Relaxed crystal structures

ThBi2 (P4/nmm), relaxed in r2SCAN+rVV10:
{"group": "P4/nmm", "origin": 2, "cell": {"a": 4.52, "c": 9.322}, "sites": [["Th", "2c", 0.25, 0.25, 0.2797], ["Bi", "2a", 0.75, 0.25, 0], ["Bi", "2c", 0.25, 0.25, 0.6369]]}

Th2OsSi3 (Imm2), relaxed in r2SCAN+rVV10:
{"group": "Imm2", "cell": {"a": 4.218, "b": 4.071, "c": 14.354}, "sites": [["Th", "2a", 0, 0, 0], ["Th", "2b", 0, 0.5, 0.2555], ["Os", "2a", 0, 0, 0.4184], ["Si", "2a", 0, 0, 0.5826], ["Si", "2b", 0, 0.5, 0.6703], ["Si", "2b", 0, 0.5, 0.8354]]}

ThReB (P-6m2), relaxed in r2SCAN+rVV10:
{"group": "P-6m2", "cell": {"a": 3.787, "c": 4.306}, "sites": [["Th", "1a", 0, 0, 0], ["Re", "1d", "1/3", "2/3", 0.5], ["B", "1f", "2/3", "1/3", 0.5]]}

ThMoSi (P4/nmm), relaxed in r2SCAN+rVV10:
{"group": "P4/nmm", "origin": 2, "cell": {"a": 4.028, "c": 7.76}, "sites": [["Th", "2c", 0.25, 0.25, 0.6536], ["Mo", "2a", 0.75, 0.25, 0], ["Si", "2c", 0.25, 0.25, 0.2125]]}

ThOsBe (P4/nmm), relaxed in r2SCAN+rVV10:
{"group": "P4/nmm", "origin": 2, "cell": {"a": 3.923, "c": 7.121}, "sites": [["Th", "2c", 0.25, 0.25, 0.6921], ["Be", "2a", 0.75, 0.25, 0], ["Os", "2c", 0.25, 0.25, 0.216]]}

ThOsBe (I41md), relaxed in r2SCAN+rVV10:
{"group": "I4_1md", "cell": {"a": 3.998, "c": 13.947}, "sites": [["Th", "4a", 0, 0, 0], ["Os", "4a", 0, 0, 0.4186], ["Be", "4a", 0, 0, 0.585]]}

ThTcAl (Imma), relaxed in r2SCAN+rVV10:
{"group": "Imma", "cell": {"a": 5.698, "b": 5.535, "c": 7.494}, "sites": [["Th", "4e", 0, 0.25, 0.361], ["Tc", "4a", 0, 0, 0], ["Al", "4d", 0.25, 0.25, 0.75]]}

ThReAl (Imma), relaxed in r2SCAN+rVV10:
{"group": "Imma", "cell": {"a": 5.71, "b": 5.435, "c": 7.643}, "sites": [["Th", "4e", 0, 0.25, 0.368], ["Re", "4a", 0, 0, 0], ["Al", "4d", 0.25, 0.25, 0.75]]}

ThTcAl (Imm2), relaxed in r2SCAN+rVV10:
{"group": "Imm2", "cell": {"a": 5.738, "b": 5.536, "c": 7.474}, "sites": [["Th", "2a", 0, 0, 0.361], ["Th", "2b", 0, 0.5, 0.64], ["Tc", "4d", 0, 0.2319, -0.004], ["Al", "4c", 0.2595, 0, 0.7401]]}

Th2ReTcAl2 (C2/m), relaxed in r2SCAN+rVV10:
{"group": "C2/m", "cell": {"a": 9.354, "b": 5.703, "c": 5.465, "beta": 125.67}, "sites": [["Th", "4i", 0.3652, 0, 0.1167], ["Tc", "2a", 0, 0, 0], ["Re", "2c", 0, 0, 0.5], ["Al", "4f", 0.25, 0.25, 0.5]]}

ThOsBe (Imma), relaxed in r2SCAN+rVV10:
{"group": "Imma", "cell": {"a": 5.068, "b": 5.581, "c": 7.275}, "sites": [["Th", "4e", 0, 0.25, 0.3703], ["Os", "4a", 0, 0, 0], ["Be", "4d", 0.25, 0.25, 0.75]]}

ThOsZn (Imma), relaxed in r2SCAN+rVV10:
{"group": "Imma", "cell": {"a": 4.983, "b": 5.762, "c": 7.771}, "sites": [["Th", "4e", 0, 0.25, 0.3708], ["Os", "4a", 0, 0, 0], ["Zn", "4d", 0.25, 0.25, 0.75]]}

ThReZn (Imma), relaxed in r2SCAN+rVV10:
{"group": "Imma", "cell": {"a": 5.647, "b": 5.344, "c": 7.661}, "sites": [["Th", "4e", 0, 0.25, 0.362], ["Re", "4a", 0, 0, 0], ["Zn", "4d", 0.25, 0.25, 0.75]]}

Th2ReTcAl2 (Cm), relaxed in r2SCAN+rVV10:
{"group": "Cm", "cell": {"a": 9.356, "b": 5.716, "c": 5.483, "beta": 125.86}, "sites": [["Th", "2a", 0.365, 0, 0.1167], ["Th", "2a", 0.636, 0, 0.8844], ["Tc", "2a", 0.9983, 0, 0.9829], ["Re", "2a", 0.9979, 0, 0.5119], ["Al", "4b", 0.7432, 0.2561, 0.493]]}

ThReAl (Imm2), relaxed in r2SCAN+rVV10:
{"group": "Imm2", "cell": {"a": 5.71, "b": 5.451, "c": 7.63}, "sites": [["Th", "2a", 0, 0, 0.368], ["Th", "2b", 0, 0.5, 0.6335], ["Re", "4d", 0, 0.2409, -0.0006], ["Al", "4c", 0.2539, 0, 0.7465]]}
